Relaxed surfaces of TaTi2NbC4 (P63mc)

Miller indices refer to the conventional cell with roughly a = 3.1 Å, c = 20.7 Å. A slab's termination, or an adsorbate's site, needn't be the most stable one. Unless it was free, the lattice is the bulk crystal's, which may come from another functional.

A (10-10) slab (32 C, 8 Nb, 8 Ta and 16 Ti atoms), relaxed in r2SCAN:
64
Lattice="3.1191 0 0 0 20.5374 0 0 0 30.207" pbc="T T F"
C 0 8.921 7.807
Nb 1.56 7.535 8.525
Ta 1.56 10.278 8.534
C 0 6.239 9.333
C 0 11.569 9.326
C 1.56 8.933 10.225
Ti 1.56 12.752 10.35
Ti 1.56 5.071 10.356
C 0 3.781 11.099
C 0 14.04 11.085
Nb 0 7.499 11.21
Ta 0 10.328 11.198
Ti 1.56 2.66 12.036
C 1.56 11.551 12.046
Ti 1.56 15.161 12.024
C 1.56 6.255 12.05
C 0 1.292 12.774
C 0 16.522 12.763
Ti 0 12.776 12.942
Ti 0 5.055 12.952
C 0 8.933 12.952
Ta 1.56 0.169 13.7
Nb 1.56 17.663 13.685
C 1.56 3.782 13.777
Ta 1.56 10.319 13.844
C 1.56 14.039 13.764
Nb 1.56 7.507 13.855
C 0 19.205 14.447
Ti 0 2.604 14.648
Ti 0 15.233 14.631
C 0 6.267 14.775
C 0 11.547 14.759
C 1.56 1.279 15.448
C 1.56 16.536 15.432
Ti 1.56 4.964 15.576
Ti 1.56 12.872 15.559
C 1.56 8.936 15.76
Ta 0 0.05 16.363
C 0 3.77 16.443
C 0 14.051 16.43
Nb 0 17.775 16.352
Nb 0 7.394 16.522
Ta 0 10.438 16.507
Ti 1.56 2.507 17.265
Ti 1.56 15.324 17.255
C 1.56 19.202 17.255
C 1.56 6.253 17.444
C 1.56 11.561 17.433
C 0 1.282 18.161
Ti 0 4.893 18.183
Ti 0 12.929 18.171
C 0 16.524 18.157
Ta 1.56 0.059 19.009
Nb 1.56 17.767 18.997
C 1.56 3.771 19.122
C 1.56 14.05 19.108
Ti 0 2.483 19.857
Ti 0 15.339 19.851
C 0 19.202 19.982
C 1.56 1.3 20.881
C 1.56 16.507 20.874
Ta 0 0.01 21.673
Nb 0 17.804 21.682
C 1.56 19.19 22.4

A (10-11) slab (32 C, 8 Nb, 8 Ta and 16 Ti atoms), relaxed in r2SCAN with the first 40 atoms held:
64
Lattice="3.1191 0 0 1.5596 20.7143 0 0 0 30.3333" pbc="T T F"
C 3.119 13.217 11.687
C 3.119 0.332 11.808
Ti 3.119 4.008 12.292
C 1.56 10.63 12.255
Ta 3.119 19.729 12.543
Ti 1.56 14.307 12.738
C 3.119 7.919 12.806
C 1.56 2.683 13.026
Ti 3.119 11.795 13.316
C 1.56 18.218 13.253
Nb 1.56 6.362 13.51
Ti 3.119 1.379 13.763
C 3.119 15.444 13.796
Ta 1.56 9.196 13.882
C 3.119 5.028 14.242
C 1.56 12.864 14.365
C 3.119 20.694 14.487
Nb 1.56 16.543 14.849
C 3.119 10.278 14.933
Ti 1.56 3.656 14.97
Ta 1.56 19.377 15.221
Ti 3.119 13.955 15.416
C 1.56 7.567 15.484
C 3.119 2.331 15.704
C 3.119 17.865 15.931
Ti 1.56 11.443 15.994
Nb 3.119 6.01 16.188
Ti 1.56 1.027 16.441
C 1.56 15.091 16.474
Ta 3.119 8.844 16.561
C 1.56 4.676 16.921
C 3.119 12.512 17.043
C 1.56 20.341 17.165
Nb 3.119 16.191 17.527
Ti 3.119 3.304 17.648
C 1.56 9.925 17.611
Ta 3.119 19.025 17.9
Ti 1.56 13.602 18.095
C 1.56 1.979 18.382
C 1.56 17.513 18.609
C 3.119 8.553 7.731
Nb 1.56 7.079 8.261
Ta 1.56 9.816 8.623
C 3.119 5.676 8.88
C 3.119 11.005 9.568
Ti 1.56 4.366 9.748
C 1.56 8.255 10.122
C 3.119 2.986 10.353
Ti 1.56 12.051 10.755
Nb 3.119 6.698 10.9
Ti 1.56 1.742 11.185
Ta 3.119 9.52 11.259
C 1.56 5.336 11.565
Ti 3.119 11.116 18.576
Ti 3.119 0.63 18.989
C 3.119 14.67 19.108
C 1.56 12.113 19.721
C 3.119 19.994 19.916
Nb 1.56 15.846 20.074
Ta 1.56 18.627 20.457
Ti 3.119 13.263 20.625
C 3.119 17.11 21.236
C 1.56 14.391 21.845
Nb 3.119 15.595 22.571
